Relaxed structures from a DFT study of the gas-phase addition MoO2Br2 + H2 → Mo(OH)2Br2

They can include metastable forms and fragments. Learned potentials proposed many of the starting structures.

A free molecule (2 Br, 2 H, 1 Mo and 2 O atoms, triplet), relaxed in ωB97X-D3(BJ):
7
pbc="F F F"
Mo -0.212 0.321 -0.198
Br 2.047 -0.512 -0.147
Br -0.054 2.177 -1.711
O -1.071 -1.212 -0.795
H -0.563 -2.013 -0.989
O -0.438 0.689 1.608
H 0.291 0.55 2.231

A free molecule (2 Br, 2 H, 1 Mo and 2 O atoms, singlet), relaxed in ωB97X-D3(BJ):
7
pbc="F F F"
Mo -0.07 0.304 0.288
Br -1.664 1.498 1.619
Br -1.426 -1.242 -0.956
O 1.032 -0.906 1.163
H 0.906 -1.86 1.051
O 0.725 1.21 -1.124
H 0.497 0.996 -2.041
